Relaxed structures: Cd(0001) on Ta-ended TaN(10−12) (tungsten carbide structure)

The metal film is strained to fit the substrate, and the learned potential PET-MAD placed it. DFT then relaxed the substrate's upper half and the film's two nearest planes, with the rest of the film rigid.

The substrate's slab alone (35 N and 35 Ta atoms), relaxed in r2SCAN+rVV10:
70
Lattice="-5.2145 2.6183 0 -6.5735 -13.0915 0 0 0 30.4404" pbc="T T F"
N -6.407 -11.536 5.5
N -5.092 -8.918 5.5
N -3.777 -6.3 5.5
N -2.462 -3.681 5.5
N -1.148 -1.063 5.5
Ta -6.61 -9.795 6.269
Ta -5.296 -7.176 6.269
Ta -3.981 -4.558 6.269
Ta -2.666 -1.94 6.269
Ta -1.351 0.678 6.269
N -8.481 -8.855 6.782
N -7.166 -6.237 6.782
N -5.852 -3.619 6.782
N -4.537 -1 6.782
N -3.222 1.618 6.782
Ta -10.4 -9.531 7.394
Ta -9.085 -6.913 7.394
Ta -7.77 -4.294 7.394
Ta -6.456 -1.676 7.394
Ta -5.141 0.942 7.394
N -7.187 -11.144 8.01
N -5.872 -8.526 8.01
N -4.557 -5.907 8.01
N -3.243 -3.289 8.01
N -1.928 -0.671 8.01
Ta -7.811 -9.191 8.775
Ta -6.497 -6.573 8.775
Ta -5.182 -3.955 8.775
Ta -3.867 -1.337 8.775
Ta -2.553 1.282 8.775
N -9.749 -8.218 9.154
N -8.435 -5.6 9.154
N -7.12 -2.982 9.154
N -5.805 -0.364 9.154
N -4.491 2.255 9.154
Ta -6.479 -11.5 9.999
Ta -5.164 -8.881 9.999
Ta -3.85 -6.263 9.999
Ta -2.535 -3.645 9.999
Ta -1.22 -1.026 9.999
N -8.422 -10.524 10.458
N -7.107 -7.906 10.458
N -5.792 -5.287 10.458
N -4.478 -2.669 10.458
N -3.163 -0.051 10.458
Ta -9.057 -8.566 11.257
Ta -7.742 -5.948 11.257
Ta -6.428 -3.329 11.257
Ta -5.113 -0.711 11.257
Ta -3.798 1.907 11.257
N -5.788 -10.208 11.678
N -4.473 -7.59 11.678
N -3.158 -4.972 11.678
N -1.843 -2.353 11.678
N -0.529 0.265 11.678
Ta -7.748 -10.863 12.566
Ta -6.433 -8.244 12.566
Ta -5.118 -5.626 12.566
Ta -3.804 -3.008 12.566
Ta -2.489 -0.389 12.566
N -9.716 -9.874 12.856
N -8.401 -7.256 12.856
N -7.087 -4.638 12.856
N -5.772 -2.019 12.856
N -4.457 0.599 12.856
Ta -10.366 -7.911 13.656
Ta -9.051 -5.293 13.656
Ta -7.736 -2.674 13.656
Ta -6.422 -0.056 13.656
Ta -5.107 2.562 13.656

The strained film alone (48 Cd atoms), relaxed in r2SCAN+rVV10:
48
Lattice="-5.2145 2.6183 0 -6.5735 -13.0915 0 0 0 30.4404" pbc="T T F"
Cd -6.572 -12.227 15.752
Cd -9.18 -10.918 15.752
Cd -6.781 -9.391 15.752
Cd -9.388 -8.082 15.752
Cd -4.381 -7.863 15.752
Cd -6.989 -6.554 15.752
Cd -4.589 -5.027 15.752
Cd -7.197 -3.718 15.752
Cd -2.19 -3.5 15.752
Cd -4.797 -2.19 15.752
Cd -2.398 -0.663 15.752
Cd -5.005 0.646 15.752
Cd -7.505 -10.837 18.654
Cd -10.113 -9.528 18.654
Cd -5.106 -9.31 18.654
Cd -7.713 -8.001 18.654
Cd -5.314 -6.473 18.654
Cd -7.921 -5.164 18.654
Cd -2.915 -4.946 18.654
Cd -5.522 -3.637 18.654
Cd -3.123 -2.11 18.654
Cd -5.73 -0.801 18.654
Cd -0.724 -0.582 18.654
Cd -3.331 0.727 18.654
Cd -6.57 -12.228 21.456
Cd -9.177 -10.918 21.456
Cd -6.778 -9.391 21.456
Cd -9.385 -8.082 21.456
Cd -4.379 -7.864 21.456
Cd -6.986 -6.555 21.456
Cd -4.587 -5.027 21.456
Cd -7.194 -3.718 21.456
Cd -2.187 -3.5 21.456
Cd -4.795 -2.191 21.456
Cd -2.395 -0.663 21.456
Cd -5.003 0.646 21.456
Cd -7.508 -10.846 24.242
Cd -10.115 -9.537 24.242
Cd -5.109 -9.318 24.242
Cd -7.716 -8.009 24.242
Cd -5.317 -6.482 24.242
Cd -7.924 -5.173 24.242
Cd -2.918 -4.955 24.242
Cd -5.525 -3.645 24.242
Cd -3.126 -2.118 24.242
Cd -5.733 -0.809 24.242
Cd -0.727 -0.591 24.242
Cd -3.334 0.718 24.242
